Relaxed point defects in Mo2TeSe3 (P21/m)

Each is one defect in a periodic cell, named by the atoms that it adds and removes. Nearby atoms may have rearranged, and its site needn't be the most stable one. Unless it was free, the lattice is the bulk crystal's, which may come from another functional.

One Mo vacancy (Mo23Se36Te12, charge -4, atomic moments summing to 1.7 μB), relaxed in r2SCAN+rVV10:
71
Lattice="-11.6324 0 -0.083 -5.8162 10.0881 -0.0415 -0.1017 0 -13.5109" pbc="T T T"
Se -12.172 2.515 -11.983
Se -6.319 2.529 -11.984
Se -12.246 5.938 -12.016
Se -15.162 7.56 -11.976
Se -9.352 7.615 -11.954
Se -6.423 9.204 -11.971
Se -12.251 9.284 -12.003
Se -3.464 0.845 -11.898
Se -9.353 4.235 -11.898
Se -3.431 4.216 -11.918
Se -6.437 5.826 -11.936
Se -9.289 0.946 -11.752
Mo -11.328 0.757 -10.328
Mo -5.43 0.828 -10.318
Mo -2.489 2.534 -10.272
Mo -5.367 4.154 -10.328
Mo -11.351 4.279 -10.348
Mo -14.151 5.907 -10.349
Mo -8.419 5.946 -10.341
Mo -5.499 7.545 -10.291
Mo -11.311 7.6 -10.338
Mo -14.177 9.226 -10.349
Mo -8.328 9.249 -10.309
Se -12.206 2.524 -8.717
Se -6.42 2.513 -8.716
Se -6.463 5.808 -8.709
Se -12.25 5.923 -8.669
Se -12.259 9.287 -8.708
Se -6.444 9.203 -8.623
Te -9.347 4.152 -8.502
Te -15.195 7.584 -8.48
Te -9.357 0.869 -8.415
Te -3.531 0.857 -8.412
Te -3.505 4.202 -8.4
Te -9.378 7.569 -8.438
Te -8.198 2.523 -5.199
Te -14.016 5.878 -5.223
Te -8.204 5.875 -5.213
Te -8.199 9.243 -5.185
Te -14.018 9.253 -5.249
Te -2.373 2.517 -5.141
Se -11.114 0.837 -5.005
Se -11.114 4.197 -4.996
Se -11.123 7.561 -4.988
Se -5.311 0.836 -4.942
Se -5.307 4.196 -4.948
Se -5.31 7.562 -4.945
Mo -15.033 7.569 -3.369
Mo -9.23 0.837 -3.329
Mo -3.406 0.833 -3.279
Mo -12.052 2.507 -3.333
Mo -6.251 2.519 -3.296
Mo -9.224 4.201 -3.324
Mo -3.409 4.197 -3.278
Mo -12.064 5.875 -3.339
Mo -6.257 5.874 -3.298
Mo -9.218 7.553 -3.326
Mo -12.071 9.238 -3.334
Mo -6.248 9.254 -3.299
Se -11.135 0.83 -1.656
Se -8.231 2.517 -1.702
Se -2.408 2.514 -1.659
Se -11.138 4.195 -1.663
Se -14.046 5.883 -1.747
Se -8.232 5.873 -1.694
Se -11.144 7.555 -1.672
Se -8.228 9.24 -1.703
Se -14.052 9.251 -1.738
Se -5.333 0.836 -1.626
Se -5.333 4.192 -1.623
Se -5.329 7.562 -1.634

One Mo vacancy (Mo23Se36Te12, charge -2, atomic moments summing to 1.6 μB), relaxed in r2SCAN+rVV10:
71
Lattice="-11.6324 0 -0.083 -5.8162 10.0881 -0.0415 -0.1017 0 -13.5109" pbc="T T T"
Se -12.233 2.519 -12.035
Se -6.315 2.495 -11.97
Se -12.263 5.927 -12.03
Se -15.168 7.589 -11.987
Se -9.345 7.595 -11.955
Se -6.41 9.212 -11.981
Se -12.233 9.261 -12.025
Se -3.461 0.817 -11.903
Se -9.388 4.216 -11.932
Se -3.45 4.226 -11.914
Se -6.441 5.807 -11.941
Se -9.295 0.976 -11.83
Mo -11.34 0.828 -10.375
Mo -11.395 4.234 -10.371
Mo -14.159 5.926 -10.357
Mo -8.443 5.884 -10.369
Mo -11.311 7.58 -10.35
Mo -14.155 9.273 -10.38
Mo -5.428 0.798 -10.326
Mo -2.509 2.526 -10.285
Mo -5.387 4.115 -10.331
Mo -5.494 7.553 -10.302
Mo -8.312 9.233 -10.311
Se -12.254 2.515 -8.719
Se -6.348 2.486 -8.679
Se -6.472 5.797 -8.728
Se -12.264 5.905 -8.688
Se -12.255 9.263 -8.715
Te -9.384 4.091 -8.553
Se -6.41 9.245 -8.649
Te -9.274 1.017 -8.527
Te -9.371 7.542 -8.455
Te -15.192 7.624 -8.497
Te -3.523 0.835 -8.419
Te -3.509 4.211 -8.412
Te -8.193 2.526 -5.175
Te -14.014 5.886 -5.21
Te -8.199 5.877 -5.18
Te -8.194 9.244 -5.17
Te -14.014 9.256 -5.218
Te -2.377 2.52 -5.126
Se -11.115 0.842 -4.968
Se -11.117 4.199 -4.966
Se -11.121 7.564 -4.965
Se -5.304 0.839 -4.926
Se -5.303 4.2 -4.927
Se -5.305 7.563 -4.924
Mo -9.213 0.842 -3.307
Mo -3.4 0.836 -3.265
Mo -12.066 2.516 -3.318
Mo -6.251 2.519 -3.28
Mo -9.214 4.202 -3.305
Mo -3.401 4.201 -3.264
Mo -12.069 5.879 -3.322
Mo -6.256 5.877 -3.281
Mo -15.03 7.569 -3.349
Mo -9.213 7.558 -3.308
Mo -12.071 9.245 -3.321
Mo -6.251 9.247 -3.281
Se -11.135 0.834 -1.652
Se -8.225 2.522 -1.681
Se -11.139 4.2 -1.653
Se -14.045 5.884 -1.728
Se -8.23 5.878 -1.677
Se -11.141 7.56 -1.66
Se -8.227 9.242 -1.686
Se -14.046 9.251 -1.721
Se -5.327 0.838 -1.613
Se -2.413 2.518 -1.642
Se -5.327 4.195 -1.612
Se -5.328 7.559 -1.618

One Mo vacancy (Mo23Se36Te12, charge -3, atomic moments summing to 0.7 μB), loosely relaxed in r2SCAN+rVV10:
71
Lattice="-11.6324 0 -0.083 -5.8162 10.0881 -0.0415 -0.1017 0 -13.5109" pbc="T T T"
Se -12.209 2.513 -12.018
Se -6.309 2.507 -11.998
Se -12.262 5.929 -12.018
Se -15.171 7.571 -11.98
Se -6.406 9.214 -11.968
Se -12.237 9.256 -12.026
Se -3.46 0.829 -11.906
Se -3.451 4.222 -11.91
Se -9.383 4.251 -11.94
Se -6.453 5.811 -11.92
Se -9.339 7.608 -11.948
Se -9.26 0.981 -11.763
Mo -11.319 0.813 -10.352
Mo -11.379 4.245 -10.366
Mo -14.15 9.245 -10.37
Mo -5.425 0.79 -10.327
Mo -2.503 2.529 -10.279
Mo -5.39 4.116 -10.329
Mo -14.165 5.918 -10.35
Mo -8.451 5.908 -10.343
Mo -11.307 7.589 -10.344
Mo -5.494 7.554 -10.287
Mo -8.314 9.251 -10.308
Se -12.235 2.521 -8.717
Se -6.405 2.471 -8.724
Se -6.473 5.799 -8.711
Se -12.258 5.91 -8.682
Se -12.252 9.266 -8.713
Se -6.416 9.242 -8.637
Te -9.38 4.139 -8.523
Te -15.187 7.617 -8.484
Te -3.529 0.847 -8.413
Te -9.296 0.954 -8.448
Te -3.515 4.205 -8.405
Te -9.37 7.571 -8.444
Te -8.195 2.525 -5.189
Te -14.015 5.882 -5.218
Te -8.203 5.875 -5.199
Te -8.197 9.244 -5.179
Te -14.013 9.254 -5.232
Te -2.376 2.519 -5.135
Se -11.113 0.839 -4.987
Se -11.117 4.197 -4.98
Se -11.122 7.561 -4.977
Se -5.308 0.836 -4.934
Se -5.306 4.197 -4.939
Se -5.306 7.563 -4.937
Mo -15.031 7.569 -3.36
Mo -9.218 0.84 -3.32
Mo -3.403 0.835 -3.273
Mo -12.061 2.51 -3.326
Mo -6.253 2.519 -3.288
Mo -9.218 4.201 -3.315
Mo -3.404 4.198 -3.273
Mo -12.067 5.876 -3.33
Mo -6.257 5.878 -3.293
Mo -9.214 7.555 -3.319
Mo -12.073 9.24 -3.326
Mo -6.248 9.25 -3.292
Se -11.133 0.831 -1.655
Se -8.229 2.52 -1.691
Se -2.411 2.516 -1.651
Se -11.138 4.195 -1.659
Se -14.046 5.883 -1.738
Se -8.23 5.876 -1.687
Se -11.141 7.556 -1.667
Se -8.226 9.241 -1.696
Se -14.05 9.251 -1.728
Se -5.331 0.837 -1.62
Se -5.33 4.195 -1.619
Se -5.328 7.56 -1.626

One Mo vacancy (Mo23Se36Te12, charge -1, atomic moments summing to 2.5 μB), relaxed in r2SCAN+rVV10:
71
Lattice="-11.6324 0 -0.083 -5.8162 10.0881 -0.0415 -0.1017 0 -13.5109" pbc="T T T"
Se -12.245 2.523 -12.05
Se -12.281 5.934 -12.037
Se -15.169 7.583 -12.002
Se -9.331 7.55 -11.95
Se -6.409 9.212 -11.993
Se -12.219 9.26 -12.032
Se -3.46 0.811 -11.915
Se -9.308 0.935 -11.898
Se -6.375 2.486 -11.939
Se -9.387 4.161 -11.902
Se -3.501 4.219 -11.902
Se -6.427 5.834 -11.947
Mo -11.338 0.825 -10.392
Mo -11.382 4.246 -10.403
Mo -14.171 5.92 -10.361
Mo -11.31 7.569 -10.357
Mo -14.157 9.269 -10.406
Mo -5.42 0.815 -10.334
Mo -2.518 2.52 -10.294
Mo -5.446 4.157 -10.308
Mo -8.379 5.867 -10.335
Mo -5.489 7.562 -10.304
Mo -8.316 9.224 -10.321
Se -12.249 2.526 -8.744
Se -6.444 5.841 -8.685
Se -12.267 5.899 -8.702
Se -12.249 9.268 -8.735
Se -6.411 9.256 -8.658
Te -9.241 1.086 -8.597
Se -6.34 2.464 -8.636
Te -9.376 4.101 -8.542
Te -9.371 7.534 -8.458
Te -15.18 7.642 -8.498
Te -3.516 0.829 -8.425
Te -3.53 4.202 -8.42
Te -8.191 2.523 -5.166
Te -14.014 5.886 -5.206
Te -8.198 5.876 -5.17
Te -8.194 9.243 -5.163
Te -14.012 9.255 -5.209
Te -2.376 2.52 -5.12
Se -11.115 0.841 -4.961
Se -11.118 4.199 -4.959
Se -11.12 7.565 -4.959
Se -5.302 0.838 -4.92
Se -5.303 4.199 -4.922
Se -5.304 7.563 -4.919
Mo -9.211 0.842 -3.3
Mo -3.399 0.836 -3.26
Mo -12.068 2.517 -3.313
Mo -6.25 2.519 -3.276
Mo -9.213 4.2 -3.299
Mo -3.4 4.201 -3.26
Mo -12.07 5.88 -3.318
Mo -6.255 5.877 -3.277
Mo -15.029 7.567 -3.344
Mo -9.213 7.558 -3.303
Mo -12.07 9.246 -3.316
Mo -6.251 9.245 -3.276
Se -11.137 0.835 -1.65
Se -8.223 2.522 -1.677
Se -14.045 5.883 -1.724
Se -8.228 5.877 -1.676
Se -11.141 7.56 -1.657
Se -14.045 9.25 -1.718
Se -8.227 9.241 -1.682
Se -5.326 0.838 -1.609
Se -2.413 2.519 -1.638
Se -11.139 4.2 -1.649
Se -5.327 4.196 -1.609
Se -5.326 7.559 -1.616

One interstitial Se atom (Mo24Se37Te12, charge -2), relaxed in r2SCAN+rVV10:
73
Lattice="-11.6324 0 -0.083 -5.8162 10.0881 -0.0415 -0.1017 0 -13.5109" pbc="T T T"
Se -12.228 9.254 -12.167
Se -9.34 0.866 -12.087
Se -12.193 2.531 -12.143
Se -6.403 2.548 -12.092
Se -9.323 4.181 -12.081
Se -12.223 5.872 -12.139
Se -6.369 5.89 -12.106
Se -15.155 7.555 -12.124
Se -9.299 7.563 -12.09
Se -6.391 9.256 -12.079
Se -3.484 0.852 -12.042
Se -3.508 4.234 -12.037
Mo -14.195 9.257 -10.552
Mo -11.291 0.855 -10.462
Mo -5.467 0.851 -10.463
Mo -2.492 2.565 -10.466
Mo -11.286 4.204 -10.466
Mo -14.148 5.898 -10.487
Mo -8.304 5.853 -10.512
Mo -11.281 7.561 -10.512
Mo -8.332 2.517 -10.448
Mo -5.469 4.215 -10.423
Mo -5.476 7.564 -10.42
Mo -8.335 9.248 -10.449
Se -12.291 9.247 -8.953
Se -12.258 2.531 -8.829
Se -6.418 2.509 -8.794
Se -12.232 5.907 -8.836
Se -6.441 5.884 -8.789
Se -6.433 9.252 -8.785
Te -9.344 0.84 -8.583
Te -3.508 0.882 -8.563
Te -9.331 4.211 -8.592
Te -9.325 7.522 -8.616
Te -15.16 7.58 -8.626
Te -3.517 4.206 -8.545
Se -10.623 9.247 -6.789
Te -8.194 2.529 -5.057
Te -14.01 5.875 -5.104
Te -8.209 5.896 -5.062
Te -13.972 9.249 -5.102
Te -2.395 2.506 -5.017
Te -8.193 9.25 -5.048
Se -11.118 0.821 -4.857
Se -11.125 4.204 -4.857
Se -5.311 4.198 -4.812
Se -5.299 7.579 -4.82
Se -5.321 0.892 -4.696
Se -11.137 7.52 -4.745
Mo -9.209 0.838 -3.201
Mo -12.063 2.513 -3.224
Mo -9.223 4.202 -3.198
Mo -3.406 4.202 -3.156
Mo -12.09 5.836 -3.153
Mo -6.247 5.889 -3.183
Mo -15.023 7.563 -3.245
Mo -9.207 7.565 -3.165
Mo -12.077 9.247 -3.154
Mo -3.391 0.841 -3.116
Mo -6.279 2.565 -3.108
Mo -6.229 9.239 -3.137
Se -11.132 0.843 -1.553
Se -8.258 2.526 -1.559
Se -14.069 5.877 -1.605
Se -8.213 5.869 -1.574
Se -14.065 9.243 -1.604
Se -8.21 9.244 -1.552
Se -5.328 0.859 -1.465
Se -2.396 2.534 -1.531
Se -11.136 4.168 -1.537
Se -5.321 4.231 -1.494
Se -11.144 7.539 -1.512
Se -5.312 7.549 -1.508

One interstitial Se atom (Mo24Se37Te12, charge -1, atomic moments summing to 0.8 μB), relaxed in r2SCAN+rVV10:
73
Lattice="-11.6324 0 -0.083 -5.8162 10.0881 -0.0415 -0.1017 0 -13.5109" pbc="T T T"
Se -12.27 9.283 -12.164
Se -9.376 0.901 -12.082
Se -12.221 2.561 -12.14
Se -6.442 2.574 -12.087
Se -9.347 4.227 -12.058
Se -12.257 5.902 -12.133
Se -6.431 5.911 -12.084
Se -15.202 7.578 -12.119
Se -9.341 7.597 -12.051
Se -6.435 9.278 -12.068
Se -3.52 0.88 -12.04
Se -3.554 4.264 -12.036
Mo -14.24 9.285 -10.55
Mo -11.326 0.88 -10.459
Mo -5.506 0.882 -10.459
Mo -2.527 2.601 -10.468
Mo -11.318 4.238 -10.458
Mo -14.187 5.922 -10.487
Mo -8.351 5.891 -10.458
Mo -11.341 7.595 -10.497
Mo -8.368 2.548 -10.435
Mo -5.51 4.239 -10.411
Mo -5.521 7.587 -10.408
Mo -8.371 9.295 -10.429
Se -12.354 9.289 -8.951
Se -6.457 2.535 -8.784
Se -12.291 2.561 -8.831
Se -12.28 5.929 -8.83
Se -6.469 5.907 -8.766
Se -6.465 9.283 -8.774
Te -9.386 0.862 -8.577
Te -3.536 0.952 -8.578
Te -9.377 4.226 -8.566
Te -15.198 7.603 -8.622
Te -9.401 7.592 -8.586
Te -3.552 4.236 -8.541
Se -10.584 9.25 -6.766
Te -8.168 2.503 -5.081
Te -13.971 5.851 -5.107
Te -8.171 5.868 -5.073
Te -13.945 9.216 -5.112
Te -2.349 2.485 -5.029
Te -8.11 9.211 -5.033
Se -11.076 0.798 -4.86
Se -11.091 4.175 -4.858
Se -5.272 4.18 -4.833
Se -5.257 7.552 -4.822
Se -5.266 0.828 -4.727
Se -11.094 7.457 -4.746
Mo -9.166 0.814 -3.211
Mo -12.027 2.487 -3.227
Mo -6.241 2.529 -3.158
Mo -9.183 4.174 -3.209
Mo -3.373 4.173 -3.168
Mo -12.058 5.798 -3.151
Mo -6.214 5.86 -3.193
Mo -14.988 7.536 -3.248
Mo -9.162 7.531 -3.168
Mo -12.041 9.197 -3.177
Mo -3.338 0.806 -3.138
Mo -6.183 9.214 -3.138
Se -11.086 0.822 -1.555
Se -8.204 2.499 -1.581
Se -14.042 5.845 -1.607
Se -8.175 5.837 -1.581
Se -14.021 9.217 -1.618
Se -8.171 9.219 -1.556
Se -5.292 0.827 -1.506
Se -2.366 2.504 -1.544
Se -11.093 4.137 -1.538
Se -5.296 4.189 -1.518
Se -11.106 7.509 -1.519
Se -5.277 7.516 -1.511

One interstitial Te atom (Mo24Se36Te13, charge -2), relaxed in r2SCAN+rVV10:
73
Lattice="-11.6324 0 -0.083 -5.8162 10.0881 -0.0415 -0.1017 0 -13.5109" pbc="T T T"
Se -12.229 5.845 -12.161
Se -12.236 9.254 -12.212
Se -9.353 0.883 -12.106
Se -3.458 0.863 -12.064
Se -12.189 2.534 -12.14
Se -6.409 2.575 -12.114
Se -9.322 4.184 -12.078
Se -6.365 5.89 -12.105
Se -15.167 7.538 -12.141
Se -9.274 7.554 -12.113
Se -6.376 9.257 -12.081
Se -3.508 4.233 -12.032
Mo -11.27 7.533 -10.577
Mo -14.229 9.259 -10.6
Mo -11.286 0.862 -10.463
Mo -5.458 0.877 -10.528
Mo -8.327 2.515 -10.458
Mo -2.481 2.571 -10.466
Mo -11.285 4.204 -10.467
Mo -8.293 5.85 -10.513
Mo -14.143 5.9 -10.495
Mo -8.323 9.249 -10.473
Mo -5.47 4.217 -10.425
Mo -5.473 7.56 -10.422
Se -12.298 9.247 -9.096
Se -12.221 5.926 -8.85
Se -12.252 2.536 -8.824
Se -6.409 2.492 -8.809
Se -6.436 5.882 -8.785
Se -6.433 9.253 -8.793
Te -9.339 0.837 -8.593
Te -3.508 0.883 -8.593
Te -9.326 4.204 -8.597
Te -9.327 7.526 -8.647
Te -15.156 7.586 -8.638
Te -3.514 4.213 -8.549
Te -10.897 9.244 -6.788
Te -14.002 5.875 -5.095
Te -8.206 5.899 -5.051
Te -13.957 9.249 -5.085
Te -8.189 2.529 -5.047
Te -2.392 2.502 -5.003
Te -8.22 9.249 -5.039
Se -11.11 0.818 -4.857
Se -11.121 4.201 -4.853
Se -5.307 4.202 -4.808
Se -5.291 7.579 -4.821
Se -11.127 7.498 -4.651
Se -5.308 0.912 -4.606
Mo -9.207 0.835 -3.189
Mo -12.055 2.511 -3.222
Mo -9.222 4.2 -3.191
Mo -6.239 5.89 -3.18
Mo -15.024 7.564 -3.235
Mo -3.369 0.845 -3.075
Mo -6.281 2.59 -3.08
Mo -3.405 4.203 -3.148
Mo -12.092 5.807 -3.126
Mo -9.183 7.558 -3.125
Mo -12.086 9.248 -3.098
Mo -6.229 9.236 -3.141
Se -11.134 0.838 -1.556
Se -14.074 5.875 -1.596
Se -8.196 5.855 -1.562
Se -14.08 9.242 -1.584
Se -8.263 2.528 -1.55
Se -2.38 2.547 -1.52
Se -11.125 4.15 -1.525
Se -5.313 4.246 -1.484
Se -11.137 7.52 -1.482
Se -5.312 7.551 -1.511
Se -8.19 9.243 -1.531
Se -5.32 0.877 -1.434

One interstitial Mo atom (Mo25Se36Te12, charge +4), loosely relaxed in r2SCAN+rVV10:
73
Lattice="-11.6324 0 -0.083 -5.8162 10.0881 -0.0415 -0.1017 0 -13.5109" pbc="T T T"
Mo -10.002 9.14 -13.527
Se -12.224 2.541 -12.069
Se -12.274 5.86 -12.051
Se -12.253 9.204 -12.066
Se -6.402 9.227 -12.052
Se -9.35 0.82 -11.997
Se -3.56 0.944 -11.997
Se -6.462 2.518 -12.026
Se -9.351 4.141 -11.99
Se -3.533 4.239 -11.951
Se -6.413 5.847 -12.041
Se -15.158 7.548 -12.026
Se -9.431 7.403 -11.934
Mo -8.405 9.234 -10.503
Mo -11.327 0.829 -10.425
Mo -5.529 0.839 -10.372
Mo -8.373 2.49 -10.366
Mo -2.534 2.554 -10.361
Mo -11.32 4.194 -10.39
Mo -5.505 4.184 -10.362
Mo -8.326 5.806 -10.387
Mo -14.182 5.873 -10.397
Mo -5.51 7.539 -10.384
Mo -14.195 9.236 -10.406
Mo -11.383 7.511 -10.345
Se -12.279 2.5 -8.767
Se -6.509 9.228 -8.788
Se -6.459 2.497 -8.714
Se -12.295 5.841 -8.71
Se -6.445 5.866 -8.714
Se -12.285 9.246 -8.741
Te -9.407 0.817 -8.502
Te -3.552 0.815 -8.528
Te -9.37 4.181 -8.487
Te -3.571 4.18 -8.453
Te -15.22 7.561 -8.542
Te -9.363 7.551 -8.55
Te -13.982 5.912 -5.179
Te -13.99 9.271 -5.183
Te -8.175 2.565 -5.134
Te -2.343 2.567 -5.133
Te -8.196 5.94 -5.077
Te -8.167 9.261 -5.096
Se -11.085 0.858 -4.931
Se -5.297 0.87 -4.897
Se -11.095 4.234 -4.91
Se -5.299 4.232 -4.882
Se -11.088 7.584 -4.876
Se -5.272 7.576 -4.881
Mo -9.177 0.874 -3.27
Mo -3.369 0.923 -3.274
Mo -12.051 2.539 -3.285
Mo -12.071 5.886 -3.255
Mo -15 7.586 -3.301
Mo -12.069 9.275 -3.286
Mo -6.243 2.551 -3.241
Mo -9.197 4.224 -3.239
Mo -3.379 4.22 -3.237
Mo -6.221 5.912 -3.216
Mo -9.207 7.608 -3.169
Mo -6.171 9.261 -3.225
Se -14.056 5.884 -1.688
Se -14.035 9.279 -1.685
Se -8.135 9.397 -1.689
Se -5.278 0.846 -1.576
Se -11.082 0.879 -1.621
Se -8.203 2.545 -1.639
Se -2.39 2.565 -1.613
Se -11.134 4.196 -1.612
Se -5.298 4.217 -1.584
Se -8.191 5.89 -1.621
Se -11.205 7.591 -1.57
Se -5.272 7.577 -1.556

One interstitial Mo atom (Mo25Se36Te12, charge +2, atomic moments summing to 3.7 μB), relaxed in r2SCAN+rVV10:
73
Lattice="-11.6324 0 -0.083 -5.8162 10.0881 -0.0415 -0.1017 0 -13.5109" pbc="T T T"
Mo -10.226 9.246 -13.572
Se -12.22 2.548 -11.976
Se -12.239 5.884 -11.981
Se -15.166 7.566 -11.958
Se -12.264 9.262 -11.971
Se -9.347 0.849 -11.92
Se -6.414 2.535 -11.948
Se -9.325 4.186 -11.922
Se -3.501 4.227 -11.869
Se -6.399 5.879 -11.95
Se -9.318 7.548 -11.874
Se -6.408 9.261 -11.947
Se -3.484 0.91 -11.848
Mo -11.306 0.854 -10.32
Mo -5.493 0.866 -10.271
Mo -8.34 2.519 -10.3
Mo -11.292 4.218 -10.315
Mo -5.481 4.207 -10.283
Mo -14.16 5.903 -10.33
Mo -8.319 5.853 -10.299
Mo -11.324 7.558 -10.31
Mo -5.498 7.57 -10.282
Mo -14.196 9.253 -10.332
Mo -8.322 9.269 -10.286
Mo -2.5 2.571 -10.222
Se -12.235 2.539 -8.66
Se -12.255 5.889 -8.664
Se -12.268 9.255 -8.683
Se -6.437 2.531 -8.633
Se -6.433 5.881 -8.634
Se -6.433 9.255 -8.63
Te -15.192 7.574 -8.47
Te -9.367 0.847 -8.432
Te -3.542 0.856 -8.387
Te -9.351 4.202 -8.431
Te -3.547 4.225 -8.377
Te -9.356 7.562 -8.448
Te -14.023 5.875 -5.259
Te -8.19 2.526 -5.204
Te -2.375 2.522 -5.174
Te -8.192 5.88 -5.208
Te -14.01 9.245 -5.249
Te -8.179 9.246 -5.192
Se -11.1 0.837 -5.007
Se -5.311 0.854 -4.954
Se -11.118 4.181 -5.018
Se -5.311 4.217 -4.965
Se -11.128 7.55 -5.015
Se -5.292 7.568 -4.963
Mo -12.065 2.505 -3.364
Mo -12.088 5.843 -3.391
Mo -9.222 7.538 -3.358
Mo -15.022 7.56 -3.381
Mo -12.082 9.231 -3.374
Mo -9.198 0.842 -3.337
Mo -3.391 0.859 -3.314
Mo -6.267 2.556 -3.318
Mo -9.218 4.201 -3.342
Mo -3.409 4.196 -3.308
Mo -6.253 5.896 -3.312
Mo -6.204 9.246 -3.315
Se -14.049 5.864 -1.77
Se -14.04 9.241 -1.759
Se -8.2 9.238 -1.767
Se -11.114 0.846 -1.69
Se -5.348 0.852 -1.677
Se -8.235 2.536 -1.715
Se -2.406 2.529 -1.683
Se -11.15 4.184 -1.704
Se -5.328 4.225 -1.651
Se -8.23 5.878 -1.718
Se -11.175 7.511 -1.712
Se -5.303 7.56 -1.645

One interstitial Mo atom (Mo25Se36Te12, charge +5, atomic moments summing to 1 μB), loosely relaxed in r2SCAN+rVV10:
73
Lattice="-11.6324 0 -0.083 -5.8162 10.0881 -0.0415 -0.1017 0 -13.5109" pbc="T T T"
Mo -10.12 9.298 -13.437
Se -6.458 2.54 -11.984
Se -12.222 2.563 -12.02
Se -12.27 5.867 -12.011
Se -6.413 5.86 -11.99
Se -15.173 7.567 -11.98
Se -12.307 9.226 -12.047
Se -6.407 9.249 -12.002
Se -9.363 0.845 -11.946
Se -3.524 0.995 -11.879
Se -9.351 4.16 -11.946
Se -3.527 4.265 -11.906
Se -9.375 7.446 -11.932
Mo -11.333 0.855 -10.373
Mo -14.182 5.901 -10.356
Mo -8.392 9.247 -10.431
Mo -14.213 9.257 -10.359
Mo -5.545 0.859 -10.33
Mo -8.369 2.513 -10.324
Mo -2.513 2.609 -10.293
Mo -11.31 4.216 -10.343
Mo -5.501 4.202 -10.317
Mo -8.335 5.827 -10.343
Mo -11.364 7.543 -10.349
Mo -5.518 7.555 -10.335
Se -12.267 2.529 -8.7
Se -6.46 2.514 -8.668
Se -12.277 5.888 -8.686
Se -6.453 5.878 -8.67
Se -6.501 9.245 -8.726
Se -12.287 9.253 -8.716
Te -9.408 0.843 -8.453
Te -3.565 0.847 -8.476
Te -15.224 7.58 -8.493
Te -9.376 7.569 -8.507
Te -9.37 4.203 -8.441
Te -3.574 4.217 -8.395
Te -8.17 2.529 -5.172
Te -13.988 5.877 -5.21
Te -8.166 5.876 -5.183
Te -13.991 9.247 -5.219
Te -8.151 9.248 -5.172
Te -2.351 2.53 -5.144
Se -11.078 0.842 -4.962
Se -11.106 4.204 -4.959
Se -11.108 7.556 -4.965
Se -5.292 0.854 -4.918
Se -5.289 4.209 -4.917
Se -5.262 7.57 -4.921
Mo -9.168 0.851 -3.297
Mo -3.368 0.862 -3.286
Mo -12.047 2.507 -3.316
Mo -6.244 2.541 -3.271
Mo -9.2 4.204 -3.302
Mo -3.385 4.196 -3.259
Mo -12.056 5.871 -3.309
Mo -6.23 5.9 -3.275
Mo -9.191 7.54 -3.329
Mo -14.99 7.554 -3.336
Mo -12.069 9.241 -3.332
Mo -6.187 9.247 -3.271
Se -11.094 0.845 -1.659
Se -8.212 2.541 -1.681
Se -2.387 2.523 -1.651
Se -11.126 4.188 -1.664
Se -14.03 5.867 -1.726
Se -8.204 5.883 -1.694
Se -11.101 7.575 -1.653
Se -14.019 9.246 -1.728
Se -8.194 9.238 -1.743
Se -5.293 0.83 -1.626
Se -5.312 4.218 -1.621
Se -5.28 7.561 -1.613

One interstitial Mo atom (Mo25Se36Te12, charge +3, atomic moments summing to 2.8 μB), relaxed in r2SCAN+rVV10:
73
Lattice="-11.6324 0 -0.083 -5.8162 10.0881 -0.0415 -0.1017 0 -13.5109" pbc="T T T"
Mo -10.232 9.251 -13.577
Se -12.214 2.546 -12.004
Se -6.419 2.528 -11.962
Se -12.235 5.887 -12.001
Se -6.397 5.874 -11.965
Se -15.164 7.565 -11.975
Se -12.256 9.251 -11.979
Se -6.409 9.252 -11.961
Se -9.349 0.848 -11.937
Se -3.508 0.867 -11.852
Se -9.323 4.187 -11.939
Se -3.504 4.229 -11.897
Se -9.327 7.549 -11.889
Mo -14.158 5.895 -10.356
Mo -14.196 9.253 -10.353
Mo -11.311 0.85 -10.341
Mo -5.505 0.861 -10.276
Mo -8.343 2.516 -10.316
Mo -2.504 2.562 -10.275
Mo -11.295 4.215 -10.342
Mo -5.48 4.2 -10.302
Mo -8.319 5.855 -10.318
Mo -11.324 7.554 -10.315
Mo -5.495 7.564 -10.299
Mo -8.319 9.253 -10.292
Se -12.247 2.535 -8.693
Se -12.258 5.878 -8.681
Se -6.432 5.876 -8.653
Se -12.275 9.251 -8.69
Se -6.442 2.533 -8.644
Se -6.427 9.25 -8.643
Te -15.187 7.567 -8.49
Te -9.354 7.555 -8.452
Te -9.372 0.845 -8.448
Te -3.538 0.857 -8.41
Te -9.354 4.2 -8.449
Te -3.543 4.211 -8.407
Te -8.196 2.533 -5.19
Te -2.37 2.53 -5.159
Te -14.012 5.881 -5.23
Te -8.187 5.88 -5.198
Te -8.174 9.249 -5.185
Te -14.015 9.251 -5.239
Se -11.104 0.838 -4.985
Se -11.121 4.194 -4.988
Se -11.128 7.549 -4.989
Se -5.313 0.862 -4.947
Se -5.307 4.217 -4.945
Se -5.287 7.571 -4.944
Mo -15.017 7.565 -3.361
Mo -12.085 9.246 -3.365
Mo -9.199 0.847 -3.32
Mo -3.39 0.865 -3.309
Mo -12.068 2.51 -3.339
Mo -6.27 2.557 -3.3
Mo -9.219 4.209 -3.323
Mo -3.403 4.198 -3.283
Mo -12.084 5.85 -3.342
Mo -6.25 5.898 -3.296
Mo -9.21 7.545 -3.348
Mo -6.207 9.245 -3.292
Se -8.208 9.249 -1.754
Se -11.115 0.846 -1.672
Se -5.338 0.856 -1.668
Se -8.238 2.542 -1.699
Se -2.408 2.525 -1.664
Se -11.147 4.18 -1.678
Se -14.054 5.867 -1.744
Se -8.225 5.885 -1.703
Se -11.158 7.547 -1.703
Se -14.04 9.25 -1.744
Se -5.329 4.224 -1.636
Se -5.298 7.561 -1.628
